Relaxed point defects in Y4Al2O9 (P21/c)

Each is one defect in a periodic cell, named by the atoms that it adds and removes. Nearby atoms may have rearranged, and its site needn't be the most stable one. Unless it was free, the lattice is the bulk crystal's, which may come from another functional.

Co in place of one Al atom (Al15CoO72Y32, charge +1, atomic moments summing to 4.8 μB), loosely relaxed in r2SCAN:
120
Lattice="-3.8337 0 -10.5588 7.373 -10.4701 0.0005 -7.373 -10.4701 -0.0005" pbc="T T T"
O -4.442 -2.782 -10.352
O -4.447 -13.242 -10.344
O -8.667 -13.295 -10.168
O -1.298 -13.283 -10.159
Y -6.549 -11.801 -9.906
Y 0.815 -11.815 -9.905
Y -2.923 -1.278 -9.681
Y -2.937 -11.738 -9.649
O 2.588 -10.419 -9.45
O -8.37 -10.554 -9.425
O -0.994 -10.551 -9.406
O -4.777 -10.407 -9.431
Al -6.793 -7.097 -9.355
O -8.429 -7.743 -9.336
O -1.046 -7.743 -9.305
Al 0.588 -7.101 -9.349
Al -2.694 -17.6 -9.208
Al -2.683 -7.118 -9.205
O -2.815 -15.903 -8.884
O -6.646 -5.431 -8.851
O -2.817 -5.414 -8.943
O -6.647 -15.916 -8.806
Y -4.69 -14.701 -8.512
Y -4.688 -4.238 -8.511
Y -1.076 -14.548 -8.299
Y -1.098 -4.071 -8.294
O -6.359 -13.209 -8.116
O 1.024 -13.204 -8.114
O -3.177 -13.232 -7.886
O -6.265 -7.997 -7.949
O 1.124 -8.004 -7.949
O -3.166 -2.761 -7.897
O -3.093 -18.452 -7.712
O -3.085 -7.972 -7.718
Y -8.345 -9.327 -7.553
Y -0.979 -9.325 -7.523
Y 2.63 -9.508 -7.392
Y -4.748 -9.469 -7.321
O -2.794 -10.669 -6.988
O 4.58 -10.669 -6.993
O -6.619 -10.652 -6.892
O 0.765 -10.651 -6.89
Al -6.749 -12.357 -6.624
Al 0.623 -12.354 -6.624
O -1.014 -12.968 -6.512
Al -2.651 -12.333 -6.479
O -1.013 -2.501 -6.496
Al -2.648 -1.862 -6.486
O -1.043 -15.765 -6.421
O -4.654 -15.651 -6.402
O -1.085 -5.298 -6.421
O -4.652 -5.166 -6.403
Y -6.489 -6.498 -6.182
Y 0.822 -6.448 -6.234
Y -2.839 -16.977 -5.995
Y -2.894 -6.567 -5.931
O -0.77 -18.511 -5.688
O -0.761 -8.035 -5.678
O -4.99 -8.006 -5.481
O 2.306 -8.03 -5.499
O -6.209 -12.939 -5.074
O 1.143 -12.93 -5.064
O -3.054 -12.897 -4.874
O -3.068 -2.412 -4.88
Y -0.941 -14.361 -4.627
Y -0.952 -3.908 -4.623
Y -4.701 -14.446 -4.38
Y 2.666 -14.436 -4.381
O 0.814 -5.306 -4.162
Al -1.156 -19.083 -4.09
O -2.807 -18.415 -4.101
O 0.817 -15.767 -4.149
O -2.755 -15.642 -4.149
Al -1.177 -8.606 -4.076
O -2.776 -5.155 -4.134
O -2.814 -7.968 -4.049
Al -4.451 -8.585 -3.932
Co 2.892 -8.601 -3.948
O -4.584 -10.289 -3.66
O 2.808 -10.334 -3.728
O -8.415 -10.27 -3.572
O -1.038 -10.281 -3.593
Y -6.448 -11.472 -3.245
Y 0.874 -11.505 -3.215
Y 4.574 -11.68 -2.991
Y -2.86 -11.617 -3.016
O -0.742 -12.974 -2.822
O -0.763 -2.49 -2.83
O -0.693 -18.167 -2.675
O -0.646 -7.716 -2.665
O -4.95 -12.95 -2.612
O 2.446 -12.928 -2.61
O -4.856 -7.733 -2.444
O 2.515 -7.737 -2.426
Y -2.714 -16.822 -2.255
Y -2.762 -6.39 -2.267
Y 0.862 -16.704 -2.05
Y 0.821 -6.206 -2.036
O 2.799 -15.504 -1.714
O 2.813 -5.049 -1.726
O -1.015 -15.526 -1.596
O -1.022 -5.054 -1.625
Al -1.148 -13.82 -1.333
Al -1.144 -3.356 -1.339
Al -4.419 -13.851 -1.211
Al 2.947 -13.841 -1.203
O -2.784 -13.209 -1.232
O 4.591 -13.221 -1.213
O 4.528 -10.399 -1.157
O -6.426 -10.529 -1.136
O 0.968 -10.523 -1.14
O -2.824 -10.393 -1.144
Y -0.901 -19.675 -0.9
Y -0.895 -9.197 -0.881
Y -4.645 -9.146 -0.657
Y 2.729 -9.153 -0.597
O -2.538 -7.651 -0.4
O 4.811 -7.655 -0.405
O 0.593 -18.157 -0.204
O 0.635 -7.692 -0.209

Co in place of one Al atom (Al15CoO72Y32, charge +3, atomic moments summing to 0.9 μB), loosely relaxed in r2SCAN:
120
Lattice="-3.8337 0 -10.5588 7.373 -10.4701 0.0005 -7.373 -10.4701 -0.0005" pbc="T T T"
O -8.832 -13.409 -10.261
O -4.553 -13.152 -10.344
O -4.443 -2.772 -10.345
O -1.322 -13.291 -10.155
Y 0.798 -11.787 -9.885
Y -2.906 -11.714 -9.651
Y -6.433 -11.65 -9.721
Y -3.013 -1.202 -9.59
O -8.403 -10.605 -9.455
O -0.997 -10.54 -9.443
O 2.568 -10.392 -9.423
O -4.709 -10.326 -9.426
O -8.413 -7.779 -9.359
O -1.045 -7.759 -9.365
Al -6.782 -7.106 -9.367
Al 0.589 -7.12 -9.361
Al -2.675 -17.612 -9.233
Al -2.671 -7.123 -9.23
O -2.81 -15.901 -8.977
O -6.642 -5.435 -8.863
O -2.793 -5.419 -8.939
O -6.653 -15.94 -8.807
Y -4.697 -14.734 -8.565
Y -4.682 -4.247 -8.504
Y -1.081 -14.588 -8.304
Y -1.07 -4.139 -8.2
O -6.426 -13.286 -8.118
O 1.054 -13.206 -8.105
O -6.263 -7.995 -7.95
O 1.105 -8.023 -7.951
O -3.238 -13.227 -7.891
O -3.072 -2.806 -7.915
O -3.072 -18.454 -7.733
O -3.075 -7.957 -7.732
Y -8.353 -9.319 -7.584
Y -0.975 -9.317 -7.558
Y 2.62 -9.467 -7.295
Y -4.72 -9.438 -7.311
O -6.594 -10.726 -7.157
O 4.572 -10.707 -7.075
O -2.779 -10.664 -7.017
O 0.75 -10.661 -6.903
O -1.03 -12.993 -6.553
Al -6.744 -12.373 -6.631
Al 0.608 -12.362 -6.622
O -4.637 -15.655 -6.455
Al -2.654 -12.326 -6.506
Al -2.629 -1.876 -6.483
O -1.069 -15.791 -6.409
O -1.062 -5.322 -6.381
O -4.656 -5.174 -6.404
O -0.992 -2.515 -6.389
Y -6.506 -6.513 -6.179
Y 0.871 -6.527 -6.211
Y -2.857 -17.07 -5.952
Y -2.896 -6.585 -5.929
O -0.763 -18.548 -5.709
O -0.775 -8.04 -5.698
O -5.003 -8.036 -5.471
O 2.378 -8.006 -5.476
O -6.113 -12.814 -5.065
O 1.086 -12.937 -5.042
O -3.043 -12.852 -4.877
O -3.133 -2.377 -4.888
Y -4.663 -14.445 -4.59
Y -0.95 -14.358 -4.639
Y -0.964 -3.947 -4.551
Y 2.653 -14.429 -4.387
O 0.877 -5.258 -4.156
Al -1.164 -19.085 -4.101
O -2.801 -18.461 -4.079
O 0.803 -15.759 -4.145
O -2.796 -15.621 -4.118
Al -1.178 -8.601 -4.101
O -2.792 -5.156 -4.143
O -2.819 -7.984 -4.046
Al -4.459 -8.592 -3.916
Al 2.914 -8.53 -3.91
O -8.391 -10.277 -3.598
O -4.594 -10.29 -3.56
O -1.033 -10.269 -3.605
O 2.751 -10.212 -3.53
Y 0.909 -11.461 -3.216
Y -6.524 -11.428 -3.227
Y 4.49 -11.607 -3.01
Y -2.781 -11.542 -3.045
O -0.829 -12.944 -2.788
O -0.759 -2.469 -2.827
O -0.665 -18.168 -2.686
O -0.63 -7.714 -2.698
O -4.962 -13.075 -2.575
O 2.433 -12.93 -2.605
O -4.848 -7.722 -2.437
O 2.589 -7.598 -2.434
Y -2.625 -16.922 -2.302
Y -2.787 -6.385 -2.266
Y 0.8 -6.253 -2.071
Y 0.882 -16.702 -2.03
O 2.807 -15.501 -1.711
O -1.026 -5.02 -1.706
O -1.002 -15.523 -1.551
O 2.868 -5.04 -1.506
Al -1.155 -13.83 -1.32
Al -1.154 -3.331 -1.342
Co -4.444 -13.879 -1.191
Al 2.946 -13.841 -1.199
O -2.871 -13.214 -1.179
O 4.582 -13.197 -1.206
O -6.444 -10.572 -1.121
O 0.948 -10.528 -1.12
O -2.776 -10.439 -1.103
O 4.557 -10.394 -1.14
Y -0.901 -19.672 -0.883
Y -0.881 -9.18 -0.898
Y -4.647 -9.184 -0.693
Y 2.735 -9.142 -0.701
O -2.528 -7.653 -0.418
O 4.862 -7.65 -0.406
O 0.631 -18.193 -0.227
O 0.616 -7.659 -0.236
